Relaxed structures: Ca3MnN4

In Ca3MnN4, one Ca atom in 12 (site 1 of 2) was replaced by Na or Sc. All runs used one cell of 32 atoms, in which the atoms and the lattice relaxed.

Ca3MnN4 (Pmn21), spin-polarized, relaxed in r2SCAN:
{"group": "Pmn2_1", "cell": {"a": 7.447, "b": 6.452, "c": 5.141}, "sites": [["Ca", "2a", 0, 0.1397, 0.0033], ["Ca", "4b", 0.2416, 0.3263, 0.5025], ["Mn", "2a", 0, 0.8185, 0.556], ["N", "2a", 0, 0.0863, 0.4857], ["N", "2a", 0, 0.8097, 0.8868], ["N", "4b", 0.2006, 0.6932, 0.4714]]}

Ca3MnN4 (Pmn21), spin-polarized, relaxed in PBEsol:
{"group": "Pmn2_1", "cell": {"a": 7.383, "b": 6.446, "c": 5.084}, "sites": [["Ca", "2a", 0, 0.1393, 0.0022], ["Ca", "4b", 0.2415, 0.3275, 0.5011], ["Mn", "2a", 0, 0.8199, 0.5557], ["N", "2a", 0, 0.0865, 0.4852], ["N", "2a", 0, 0.8116, 0.8897], ["N", "4b", 0.2017, 0.6928, 0.4722]]}

Ca3MnN4 (Pmn21), spin-polarized, relaxed in HSE06:
{"group": "Pmn2_1", "cell": {"a": 7.448, "b": 6.41, "c": 5.164}, "sites": [["Ca", "2a", 0, 0.1391, 0.0047], ["Ca", "4b", 0.242, 0.3252, 0.5043], ["Mn", "2a", 0, 0.8173, 0.5555], ["N", "2a", 0, 0.0859, 0.487], ["N", "2a", 0, 0.8076, 0.8823], ["N", "4b", 0.1993, 0.6939, 0.4707]]}

Na substituting for Ca (site 1 of 2) in Ca3MnN4 (Pmn21), 1 in 12, spin-polarized, relaxed in r2SCAN:
32
Lattice="0 6.29 -5.1335 0 -6.3092 -5.1572 -7.5916 -0.0096 -5.1453" pbc="T T T"
N -5.339 -1.945 -10.453
N -3.806 0.564 -10.38
Ca -5.669 -4.323 -10.298
Ca -5.637 2.009 -10.26
Mn -3.845 -1.168 -10.003
N -3.839 -1.198 -8.295
N -3.752 5.101 -8.283
N -6.09 -4.385 -7.883
N -1.501 1.914 -7.871
Ca -1.854 -2.011 -7.756
N -6.106 1.926 -7.83
Ca -3.806 -5.363 -7.717
Ca -5.776 -2.018 -7.65
N 0 -0.574 -7.696
Ca -3.786 0.937 -7.705
Ca -5.737 4.289 -7.744
Ca -1.815 4.282 -7.638
Mn 0 1.137 -7.406
N 0 -5.234 -5.789
N 0 1.233 -5.715
N -5.203 -1.969 -5.287
N -2.252 -1.936 -5.307
N -2.388 4.331 -5.275
Ca -1.922 -4.314 -5.153
Ca 0 -0.941 -5.194
N -3.785 0.573 -5.234
Ca -1.955 2.018 -5.115
Na 0 5.282 -5.007
Mn -3.747 -1.158 -4.858
N 0 -0.511 -2.82
N -1.486 1.935 -2.685
Mn 0 1.111 -2.276

Na substituting for Ca (site 1 of 2) in Ca3MnN4 (Pmn21), 1 in 12, spin-polarized, relaxed in PBEsol:
32
Lattice="0 6.2781 -5.0789 0 -6.2963 -5.1012 -7.5442 -0.0091 -5.0901" pbc="T T T"
N -5.312 -1.942 -10.331
N -3.78 0.56 -10.275
Ca -5.641 -4.306 -10.197
Ca -5.603 2.007 -10.153
Mn -3.823 -1.154 -9.889
N -3.813 -1.179 -8.19
N -3.731 5.108 -8.179
N -6.046 -4.375 -7.787
N -6.044 1.928 -7.75
N -1.498 1.912 -7.776
Ca -1.844 -2.019 -7.677
Ca -5.7 4.268 -7.666
Ca -3.779 -5.346 -7.638
Ca -5.746 -2.014 -7.579
N 0 -0.574 -7.615
Ca -3.766 0.941 -7.627
Ca -1.798 4.273 -7.568
Mn 0 1.125 -7.326
N 0 -5.213 -5.71
N 0 1.211 -5.638
N -5.164 -1.972 -5.227
N -2.232 -1.933 -5.241
N -3.764 0.569 -5.185
N -2.38 4.315 -5.215
Ca -1.903 -4.296 -5.107
Ca 0 -0.942 -5.137
Ca -1.941 2.016 -5.063
Na 0 5.273 -4.977
Mn -3.722 -1.145 -4.799
N 0 -0.529 -2.79
N -1.5 1.937 -2.66
Mn 0 1.109 -2.263

Na substituting for Ca (site 1 of 2) in Ca3MnN4 (Pmn21), 1 in 12, spin-polarized, relaxed in HSE06:
32
Lattice="0 6.2647 -5.1661 0 -6.2824 -5.1882 -7.5733 -0.0089 -5.1771" pbc="T T T"
N -5.321 -1.938 -10.525
N -3.798 0.565 -10.437
Ca -5.651 -4.313 -10.349
Ca -5.619 2.001 -10.319
Mn -3.835 -1.172 -10.074
N -3.834 -1.206 -8.367
N -3.74 5.068 -8.356
N -6.079 -4.366 -7.948
N -6.119 1.915 -7.871
N -1.494 1.908 -7.937
Ca -3.807 -5.355 -7.757
Ca -1.857 -1.989 -7.787
Ca -5.716 4.284 -7.776
Ca -5.755 -2.012 -7.688
N 0 -0.567 -7.725
Ca -3.766 0.919 -7.746
Ca -1.818 4.262 -7.677
Mn 0 1.146 -7.459
N 0 -5.236 -5.861
N 0 1.258 -5.778
N -5.192 -1.954 -5.321
N -2.252 -1.929 -5.348
N -3.776 0.574 -5.26
N -2.381 4.319 -5.309
Ca -1.922 -4.304 -5.172
Ca 0 -0.916 -5.235
Ca -1.954 2.009 -5.141
Na 0 5.26 -4.986
Mn -3.738 -1.163 -4.896
N 0 -0.475 -2.851
N -1.454 1.924 -2.693
Mn 0 1.108 -2.286

Sc substituting for Ca (site 1 of 2) in Ca3MnN4 (Pmn21), 1 in 12, spin-polarized, relaxed in r2SCAN:
32
Lattice="0 6.5097 -5.117 0 -6.5116 -5.1195 -7.2928 -0.001 -5.1183" pbc="T T T"
N -5.035 -2.023 -10.439
N -3.662 0.559 -10.299
N -5.327 4.615 -10.323
Ca -5.405 -4.387 -10.225
Ca -5.452 2.153 -10.219
Mn -3.59 -1.154 -9.952
N -3.633 -1.237 -8.266
N -3.66 5.274 -8.265
N 0 -0.516 -8.021
N -5.812 -4.477 -7.804
N -5.803 1.997 -7.789
N -1.481 2.034 -7.803
Ca -3.647 -5.619 -7.656
Ca -1.723 -2.138 -7.705
Ca -3.646 0.892 -7.655
Ca -5.57 4.373 -7.703
Ca -5.52 -2.142 -7.61
Ca -1.772 4.369 -7.609
Mn 0 1.173 -7.447
N 0 1.108 -5.74
N 0 -5.404 -5.618
N -2.258 -2.022 -5.321
N -3.631 0.56 -5.181
N -1.965 4.616 -5.205
Ca -1.888 -4.386 -5.107
Ca -1.841 2.154 -5.1
Sc 0 5.683 -5.123
Ca 0 -0.952 -5.014
Mn -3.703 -1.153 -4.834
N -1.49 1.998 -2.67
N 0 -0.626 -2.573
Mn 0 1.144 -2.273

Sc substituting for Ca (site 1 of 2) in Ca3MnN4 (Pmn21), 1 in 12, spin-polarized, relaxed in PBEsol:
32
Lattice="0 6.4871 -5.0643 0 -6.488 -5.0655 -7.2412 -0.0004 -5.0649" pbc="T T T"
N -5.013 -2.015 -10.328
N -3.637 0.569 -10.19
N -5.297 4.597 -10.214
Ca -5.366 -4.363 -10.114
Ca -5.415 2.153 -10.124
Mn -3.569 -1.143 -9.858
N -3.606 -1.225 -8.167
N -3.635 5.263 -8.166
N 0 -0.513 -7.953
N -5.763 -4.458 -7.719
N -5.769 1.979 -7.705
N -1.478 2.03 -7.718
Ca -3.628 -5.604 -7.578
Ca -1.706 -2.127 -7.633
Ca -3.613 0.884 -7.578
Ca -5.535 4.36 -7.633
Ca -5.477 -2.14 -7.537
Ca -1.764 4.348 -7.537
Mn 0 1.16 -7.373
N 0 1.095 -5.67
N 0 -5.378 -5.548
N -2.228 -2.015 -5.263
N -3.604 0.569 -5.125
Ca -1.826 2.153 -5.059
N -1.944 4.597 -5.149
Sc 0 5.644 -5.091
Ca -1.875 -4.362 -5.049
Ca 0 -0.945 -4.959
Mn -3.673 -1.142 -4.793
N -1.472 1.98 -2.64
N 0 -0.62 -2.525
Mn 0 1.136 -2.235

Sc substituting for Ca (site 1 of 2) in Ca3MnN4 (Pmn21), 1 in 12, spin-polarized, relaxed in HSE06:
32
Lattice="0 6.4735 -5.144 0 -6.4798 -5.152 -7.2855 -0.0031 -5.148" pbc="T T T"
N -5.01 -2.007 -10.511
N -3.655 0.54 -10.361
N -5.312 4.591 -10.377
Ca -5.402 -4.37 -10.288
Ca -5.454 2.125 -10.254
Mn -3.584 -1.155 -10.007
N -3.634 -1.237 -8.344
N -3.651 5.239 -8.34
N 0 -0.505 -8.073
N -5.82 -4.464 -7.852
N -5.784 1.994 -7.842
N -1.466 2.012 -7.848
Ca -3.631 -5.586 -7.697
Ca -1.727 -2.128 -7.747
Ca -3.654 0.89 -7.693
Ca -5.559 4.349 -7.743
Ca -5.51 -2.132 -7.628
Ca -1.775 4.345 -7.624
Mn 0 1.167 -7.49
N 0 1.091 -5.799
N 0 -5.372 -5.669
N -2.276 -2.004 -5.363
N -3.63 0.543 -5.213
N -1.973 4.594 -5.229
Ca -1.884 -4.367 -5.14
Ca -1.831 2.128 -5.106
Sc 0 5.674 -5.145
Ca 0 -0.956 -5.015
Mn -3.701 -1.152 -4.859
N -1.502 1.998 -2.694
N 0 -0.642 -2.588
Mn 0 1.137 -2.304
